Relaxed surfaces of Ag2TiIn (Fm-3m)

Miller indices refer to the conventional cell with roughly a = 6.6 Å. A slab's termination, or an adsorbate's site, needn't be the most stable one. Unless it was free, the lattice is the bulk crystal's, which may come from another functional.

A (110) slab (20 Ag, 10 In and 10 Ti atoms), relaxed in r2SCAN:
40
Lattice="8.0981 0 0 2.6994 7.6524 0 0 0 24.0509" pbc="T T F"
Ag 1.431 0.99 7.204
Ag 3.967 2.836 7.204
Ag 6.83 4.816 7.204
Ag 9.366 6.663 7.204
In 6.748 1.913 7.31
In 4.049 5.739 7.31
Ti 4.049 0 7.525
Ti 1.35 3.826 7.525
Ti 0 0 9.504
Ti 5.399 3.826 9.504
In 2.699 1.913 9.688
In 8.098 5.739 9.688
Ag 5.434 0.968 9.753
Ag 8.063 2.859 9.753
Ag 2.734 4.794 9.753
Ag 5.364 6.685 9.753
Ti 4.049 0 12.025
Ag 1.313 0.918 12.025
In 6.748 1.913 12.025
Ag 4.086 2.908 12.025
Ti 1.35 3.826 12.025
Ag 6.712 4.744 12.025
In 4.049 5.739 12.025
Ag 9.484 6.734 12.025
Ag 5.434 0.968 14.298
Ag 8.063 2.859 14.298
Ag 2.734 4.794 14.298
Ag 5.364 6.685 14.298
In 2.699 1.913 14.363
In 8.098 5.739 14.363
Ti 0 0 14.547
Ti 5.399 3.826 14.547
Ti 4.049 0 16.526
Ti 1.35 3.826 16.526
In 6.748 1.913 16.741
In 4.049 5.739 16.741
Ag 1.431 0.99 16.847
Ag 3.967 2.836 16.847
Ag 6.83 4.816 16.847
Ag 9.366 6.663 16.847

A (331) slab (32 Ag, 16 In and 16 Ti atoms), relaxed in r2SCAN:
64
Lattice="9.3509 0 0 2.3377 10.2029 0 0 0 26.8474" pbc="T T F"
In 8.944 1.99 7.614
Ag 6.486 0.529 7.765
Ag 2.001 0.454 7.957
Ti 11.23 9.315 8.212
Ag 4.192 7.704 8.317
Ag 9.027 7.545 8.451
Ti 6.641 9.015 8.513
Ag 8.958 4.575 8.641
In 6.555 5.991 8.739
In 2.044 5.93 8.907
Ag 4.333 4.237 9.215
Ag 4.289 1.416 9.497
Ti 1.807 2.878 9.523
Ti 6.82 2.8 9.628
Ag 9.098 1.002 10.33
In 8.923 9.764 10.37
In 4.515 9.668 10.58
Ag 2.002 8.229 10.719
Ti 4.352 6.55 10.928
Ag 6.808 7.92 11.036
Ti 9.179 6.391 11.073
Ag 6.682 5.018 11.449
Ag 2.237 4.755 11.638
In 9.063 3.423 11.715
In 4.601 3.115 11.886
Ag 2.084 1.781 12.225
Ag 7.007 1.495 12.436
Ti 4.508 0.115 12.53
Ti 2.361 10.121 12.847
Ag 9.209 8.667 13.004
In 2.248 7.074 13.243
Ag 4.75 8.497 13.257
Ag 4.601 5.467 13.591
In 7.104 6.891 13.605
Ag 9.492 5.298 13.843
Ti 6.99 3.844 14.001
Ti 2.505 3.647 14.318
Ag 9.357 2.268 14.412
Ag 4.929 1.981 14.623
In 2.412 0.647 14.962
In 7.301 0.34 15.133
Ag 7.114 9.21 15.21
Ag 2.669 8.947 15.399
Ag 2.543 6.045 15.812
Ti 9.522 7.573 15.776
Ti 4.999 7.415 15.92
Ag 7.349 5.736 16.129
In 4.836 4.297 16.268
Ag 7.266 2.759 16.519
In 9.778 4.201 16.478
Ti 9.544 0.962 17.22
Ti 5.207 0.884 17.325
Ag 2.724 2.345 17.351
Ag 5.018 9.727 17.633
In 7.307 8.035 17.941
In 2.795 7.974 18.109
Ag 9.744 9.39 18.208
Ti 2.71 4.95 18.334
Ag 9.675 6.42 18.398
Ag 5.158 6.261 18.531
Ti 7.471 4.65 18.636
Ag 5.012 3.307 18.891
Ag 9.878 3.233 19.083
In 7.42 1.772 19.235

A (111) slab (16 Ag, 8 In and 8 Ti atoms), relaxed in r2SCAN with the first 14 atoms held:
32
Lattice="4.6754 0 0 0 8.0981 0 0 0 30.0048" pbc="T T F"
Ag 0 0 12.151
Ag 2.338 4.049 12.151
Ti 2.338 1.35 13.089
Ti 0 5.399 13.089
Ag 0 2.699 14.027
Ag 2.338 6.748 14.027
In 0 0 15.002
In 2.338 4.049 15.002
Ag 2.338 1.35 15.978
Ag 0 5.399 15.978
Ti 0 2.699 16.915
Ti 2.338 6.748 16.915
Ag 0 0 17.853
Ag 2.338 4.049 17.853
In 0 5.46 7.603
Ag 2.338 6.973 8.15
Ag 0 2.737 8.39
Ti 2.338 4.254 9.152
Ti 0 8.025 9.312
Ag 2.338 1.456 9.517
Ag 0 5.367 10.429
In 0 2.6 11.144
In 2.338 6.882 11.097
In 2.338 1.449 18.861
In 0 5.265 18.908
Ag 2.338 6.78 19.575
Ag 0 2.593 20.488
Ti 2.338 4.121 20.692
Ti 0 7.892 20.853
Ag 2.338 1.311 21.615
Ag 0 5.173 21.854
In 2.338 6.687 22.401

A (100) slab (16 Ag, 8 In and 8 Ti atoms, net moment 0.4 μB), relaxed in r2SCAN:
32
Lattice="4.6754 0 0 0 9.3651 0 0 0 27.9556" pbc="T T F"
Ag 2.338 8.985 7.527
Ag 0 7.196 7.59
In 0 0.342 8.844
In 0 4.709 8.932
Ti 2.338 2.396 8.99
Ti 2.338 6.747 9.124
Ag 0 7.222 10.639
Ag 2.338 9.243 10.608
Ag 0 2.47 10.682
Ag 2.338 4.527 10.749
Ti 0 0.054 12.325
In 2.338 2.2 12.331
Ti 0 4.779 12.342
In 2.338 6.95 12.312
Ag 2.338 4.578 13.947
Ag 0 2.439 13.964
Ag 0 7.121 14.008
Ag 2.338 9.26 13.991
In 0 0.134 15.625
Ti 2.338 2.28 15.631
In 0 4.749 15.643
Ti 2.338 6.92 15.614
Ag 0 7.172 17.207
Ag 0 2.457 17.348
Ag 2.338 4.477 17.316
Ag 2.338 9.23 17.274
Ti 0 4.952 18.831
In 2.338 6.991 19.024
Ti 0 9.303 18.966
In 2.338 1.992 19.111
Ag 0 2.715 20.429
Ag 2.338 4.503 20.366
